Relaxed structures from a DFT study of the fcc Cu(111) / C49 HfSi2(001) junction

They can include metastable forms and reference structures, such as a clean host or a free molecule. Learned potentials proposed many of the starting structures, and made any amorphous part.

The stack (92 Cu, 28 Hf and 56 Si atoms), relaxed in r2SCAN under constraints:
176
Lattice="9.1212 0 0 -0.6952 11.614 0 0 0 35" pbc="T T F"
Cu 5.145 0.367 6.5
Cu 2.708 0.979 6.5
Cu 0.271 1.59 6.5
Cu 6.955 2.201 6.5
Cu 4.519 2.812 6.5
Cu 2.082 3.424 6.5
Cu 8.766 4.035 6.5
Cu 6.329 4.646 6.5
Cu 3.892 5.258 6.5
Cu 1.455 5.869 6.5
Cu 8.14 6.48 6.5
Cu 5.703 7.091 6.5
Cu 3.266 7.703 6.5
Cu 0.829 8.314 6.5
Cu 7.513 8.925 6.5
Cu 5.076 9.536 6.5
Cu 2.639 10.148 6.5
Cu 0.202 10.759 6.5
Cu 6.887 11.37 6.5
Cu 1.317 0.538 8.559
Cu 8.001 1.15 8.559
Cu 5.564 1.761 8.559
Cu 3.127 2.372 8.559
Cu 0.691 2.983 8.559
Cu 7.375 3.595 8.559
Cu 4.938 4.206 8.559
Cu 2.501 4.817 8.559
Cu 0.064 5.429 8.559
Cu 6.748 6.04 8.559
Cu 4.312 6.651 8.559
Cu 1.875 7.262 8.559
Cu 8.559 7.874 8.559
Cu 6.122 8.485 8.559
Cu 3.685 9.096 8.559
Cu 1.248 9.707 8.559
Cu 7.933 10.319 8.559
Cu 5.496 10.93 8.559
Cu 3.059 11.541 8.559
Cu 6.587 0.683 10.581
Cu 4.149 1.303 10.577
Cu 1.727 1.926 10.649
Cu 8.448 2.546 10.559
Cu 5.982 3.178 10.563
Cu 3.546 3.785 10.612
Cu 1.14 4.385 10.573
Cu 7.809 5.017 10.591
Cu 5.362 5.625 10.642
Cu 2.926 6.222 10.606
Cu 0.476 6.83 10.57
Cu 7.144 7.448 10.631
Cu 4.721 8.066 10.64
Cu 2.291 8.657 10.589
Cu -0.184 9.3 10.621
Cu 6.507 9.896 10.636
Cu 4.074 10.472 10.639
Cu 1.645 11.096 10.646
Cu 9.041 0.122 10.662
Cu 7.062 2.089 12.481
Cu -0.218 3.917 12.547
Cu 0.869 8.257 12.55
Cu 5.216 0.25 12.64
Cu 4.601 2.688 12.558
Cu 6.493 4.564 12.646
Cu 1.515 5.775 12.614
Cu 2.768 0.865 12.697
Cu 2.165 3.321 12.697
Cu 3.963 5.191 12.704
Cu 8.227 6.48 12.677
Cu 3.313 7.589 12.681
Cu 7.5 8.861 12.699
Cu 2.652 10.007 12.723
Cu 6.996 11.311 12.742
Cu 0.332 1.502 12.836
Cu 5.712 7.06 12.755
Cu 5.137 9.478 12.799
Cu 0.259 10.701 12.792
Cu 5.826 1.698 14.518
Cu 7.714 3.174 14.535
Cu 5.109 4.052 14.536
Cu 0.01 5.228 14.576
Cu 6.796 6.035 14.637
Cu 1.679 7.251 14.588
Cu -0.14 9.008 14.588
Cu 3.324 2.311 14.684
Cu 3.21 11.401 14.696
Cu 2.393 4.741 14.765
Cu 3.701 8.872 14.751
Cu 5.836 11.042 14.856
Cu 0.907 2.708 14.968
Cu 4.195 6.387 15.076
Cu 6.296 8.648 15.083
Cu 9.042 0.227 15.156
Si 1.969 0.959 16.182
Si 7.963 9.836 16.424
Si 7.386 1.468 16.459
Si 3.909 4.028 16.48
Si 5.946 6.895 16.576
Hf -0.343 7.062 16.619
Hf 1.746 9.886 16.569
Si 4.523 10.138 16.602
Hf 6.71 4.202 16.739
Si 0.354 4.356 16.672
Si 2.541 7.255 16.675
Hf 4.665 1.248 16.815
Hf -0.001 0.171 18.302
Hf 2.103 3.057 18.322
Si 2.82 0.269 18.361
Si 8.43 2.867 18.359
Si 1.42 5.8 18.375
Hf 4.212 5.995 18.444
Si 3.514 8.716 18.391
Hf 6.307 8.886 18.4
Si 0.052 8.996 18.378
Si 5.67 11.591 18.395
Si 4.99 3.227 18.452
Si 7.127 6.116 18.462
Si 1.659 1.171 20.205
Hf 4.6 1.235 20.227
Si 7.4 1.429 20.223
Si 3.744 4.081 20.242
Si 0.382 4.332 20.22
Si 7.998 9.904 20.216
Hf 1.798 9.957 20.24
Si 4.592 10.154 20.241
Hf 6.727 4.154 20.265
Si 5.89 6.997 20.26
Hf -0.283 7.069 20.265
Si 2.485 7.254 20.252
Si 6.327 -0.001 22.07
Hf 9.107 0.193 22.057
Si 2.896 0.273 22.064
Si 8.436 2.898 22.069
Hf 2.086 3.085 22.059
Si 5.005 3.172 22.071
Si 1.419 5.798 22.073
Hf 4.195 5.994 22.071
Si 7.128 6.081 22.082
Si 3.527 8.71 22.073
Hf 6.308 8.909 22.069
Si 0.107 8.993 22.073
Si 1.681 1.175 23.908
Hf 4.623 1.245 23.908
Si 7.391 1.445 23.908
Si 3.788 4.078 23.908
Hf 6.73 4.148 23.908
Si 0.376 4.349 23.908
Si 5.894 6.982 23.908
Hf -0.285 7.052 23.908
Si 2.483 7.252 23.908
Si 8.001 9.885 23.908
Hf 1.821 9.955 23.908
Si 4.589 10.156 23.908
Hf 9.1 0.196 25.734
Si 2.921 0.266 25.734
Si 8.439 2.899 25.734
Hf 2.085 3.1 25.734
Si 5.027 3.169 25.734
Si 1.424 5.803 25.734
Hf 4.192 6.003 25.734
Si 7.134 6.073 25.734
Si 3.531 8.706 25.734
Hf 6.298 8.907 25.734
Si 0.119 8.976 25.734
Si 5.637 11.61 25.734
Si 1.681 1.175 27.561
Hf 4.623 1.245 27.561
Si 7.391 1.445 27.561
Si 3.788 4.078 27.561
Hf 6.73 4.148 27.561
Si 0.376 4.349 27.561
Si 5.894 6.982 27.561
Hf -0.285 7.052 27.561
Si 2.483 7.252 27.561
Si 8.001 9.885 27.561
Hf 1.821 9.955 27.561
Si 4.589 10.156 27.561

One of the parted halves (95 Cu atoms), relaxed in r2SCAN with the first 38 atoms held:
95
Lattice="9.1212 0 0 -0.6952 11.614 0 0 0 35" pbc="T T F"
Cu 5.145 0.367 6.5
Cu 2.708 0.979 6.5
Cu 0.271 1.59 6.5
Cu 6.955 2.201 6.5
Cu 4.519 2.812 6.5
Cu 2.082 3.424 6.5
Cu 8.766 4.035 6.5
Cu 6.329 4.646 6.5
Cu 3.892 5.258 6.5
Cu 1.455 5.869 6.5
Cu 8.14 6.48 6.5
Cu 5.703 7.091 6.5
Cu 3.266 7.703 6.5
Cu 0.829 8.314 6.5
Cu 7.513 8.925 6.5
Cu 5.076 9.536 6.5
Cu 2.639 10.148 6.5
Cu 0.202 10.759 6.5
Cu 6.887 11.37 6.5
Cu 1.317 0.538 8.559
Cu 8.001 1.15 8.559
Cu 5.564 1.761 8.559
Cu 3.127 2.372 8.559
Cu 0.691 2.983 8.559
Cu 7.375 3.595 8.559
Cu 4.938 4.206 8.559
Cu 2.501 4.817 8.559
Cu 0.064 5.429 8.559
Cu 6.748 6.04 8.559
Cu 4.312 6.651 8.559
Cu 1.875 7.262 8.559
Cu 8.559 7.874 8.559
Cu 6.122 8.485 8.559
Cu 3.685 9.096 8.559
Cu 1.248 9.707 8.559
Cu 7.933 10.319 8.559
Cu 5.496 10.93 8.559
Cu 3.059 11.541 8.559
Cu 9.047 0.099 10.61
Cu 6.61 0.71 10.609
Cu 4.172 1.321 10.61
Cu 1.736 1.932 10.61
Cu 8.42 2.544 10.61
Cu 5.983 3.154 10.609
Cu 3.546 3.766 10.61
Cu 1.109 4.377 10.61
Cu 7.794 4.989 10.61
Cu 5.356 5.599 10.609
Cu 2.919 6.211 10.61
Cu 0.483 6.822 10.61
Cu 7.167 7.434 10.609
Cu 4.73 8.045 10.609
Cu 2.293 8.656 10.609
Cu -0.144 9.267 10.61
Cu 6.541 9.879 10.61
Cu 4.104 10.49 10.609
Cu 1.667 11.101 10.61
Cu 5.218 0.269 12.66
Cu 2.78 0.88 12.661
Cu 0.344 1.492 12.662
Cu 7.028 2.103 12.661
Cu 4.591 2.714 12.661
Cu 2.154 3.326 12.661
Cu 8.839 3.937 12.662
Cu 6.403 4.548 12.66
Cu 3.965 5.16 12.661
Cu 1.528 5.771 12.662
Cu 8.213 6.382 12.661
Cu 5.776 6.993 12.661
Cu 3.338 7.604 12.66
Cu 0.902 8.217 12.661
Cu 7.586 8.827 12.661
Cu 5.149 9.438 12.66
Cu 2.712 10.049 12.661
Cu 0.275 10.661 12.662
Cu 6.96 11.272 12.661
Cu 1.384 0.441 14.699
Cu 8.069 1.052 14.699
Cu 5.633 1.663 14.698
Cu 3.196 2.275 14.697
Cu 0.759 2.886 14.699
Cu 7.443 3.497 14.698
Cu 5.006 4.108 14.697
Cu 2.569 4.72 14.698
Cu 0.131 5.331 14.698
Cu 6.815 5.942 14.697
Cu 4.379 6.554 14.698
Cu 1.943 7.165 14.698
Cu 8.628 7.776 14.698
Cu 6.191 8.388 14.697
Cu 3.753 8.999 14.697
Cu 1.316 9.611 14.699
Cu 8.001 10.221 14.699
Cu 5.565 10.833 14.696
Cu 3.127 11.444 14.697

One of the parted halves (28 Hf and 56 Si atoms), relaxed in r2SCAN with the first 36 atoms held:
84
Lattice="9.1212 0 0 -0.6952 11.614 0 0 0 35" pbc="T T F"
Si 7.378 0.041 24.191
Hf 1.198 0.111 24.191
Si 3.966 0.311 24.191
Si 0.363 2.945 24.191
Hf 3.305 3.014 24.191
Si 6.073 3.215 24.191
Si 2.47 5.848 24.191
Hf 5.411 5.918 24.191
Si 8.179 6.118 24.191
Si 4.576 8.752 24.191
Hf 7.518 8.821 24.191
Si 1.165 9.022 24.191
Si 5.014 1.765 26.017
Si 1.603 2.036 26.017
Hf 7.782 1.966 26.017
Si 7.121 4.669 26.017
Hf 0.767 4.87 26.017
Si 3.709 4.939 26.017
Si 0.106 7.572 26.017
Hf 2.874 7.773 26.017
Si 5.816 7.843 26.017
Si 2.212 10.476 26.017
Hf 4.98 10.677 26.017
Si 7.922 10.746 26.017
Si 7.378 0.041 27.844
Hf 1.198 0.111 27.844
Si 3.966 0.311 27.844
Si 0.363 2.945 27.844
Hf 3.305 3.014 27.844
Si 6.073 3.215 27.844
Si 2.47 5.848 27.844
Hf 5.411 5.918 27.844
Si 8.179 6.118 27.844
Si 4.576 8.752 27.844
Hf 7.518 8.821 27.844
Si 1.165 9.022 27.844
Si 0.569 2.79 16.717
Si 2.675 5.693 16.717
Si 4.781 8.597 16.717
Si 6.888 11.501 16.717
Si 3.936 0.338 16.929
Si 6.043 3.241 16.929
Si 8.149 6.144 16.929
Si 1.134 9.048 16.929
Hf 1.182 0.123 16.962
Hf 3.289 3.027 16.962
Hf 5.396 5.93 16.962
Hf 7.502 8.834 16.962
Si 5.016 1.765 18.63
Hf 7.821 1.937 18.61
Si 7.123 4.668 18.63
Hf 0.806 4.84 18.61
Si 0.108 7.572 18.63
Hf 2.912 7.744 18.61
Si 2.215 10.475 18.63
Hf 5.019 10.647 18.61
Si 1.592 2.045 18.704
Si 3.698 4.948 18.704
Si 5.805 7.852 18.704
Si 7.911 10.755 18.704
Si 7.369 0.047 20.498
Hf 1.192 0.117 20.533
Si 3.977 0.304 20.509
Si 0.355 2.95 20.498
Hf 3.299 3.02 20.533
Si 6.084 3.207 20.51
Si 2.461 5.854 20.498
Hf 5.405 5.924 20.533
Si 8.19 6.111 20.509
Si 4.568 8.757 20.498
Hf 7.512 8.827 20.533
Si 1.176 9.014 20.509
Si 5.013 1.768 22.345
Hf 7.792 1.959 22.341
Si 7.119 4.671 22.345
Hf 0.777 4.863 22.341
Si 0.104 7.575 22.345
Hf 2.883 7.766 22.341
Si 2.211 10.478 22.345
Hf 4.99 10.67 22.341
Si 1.585 2.047 22.354
Si 3.691 4.951 22.354
Si 5.798 7.854 22.354
Si 7.904 10.758 22.354
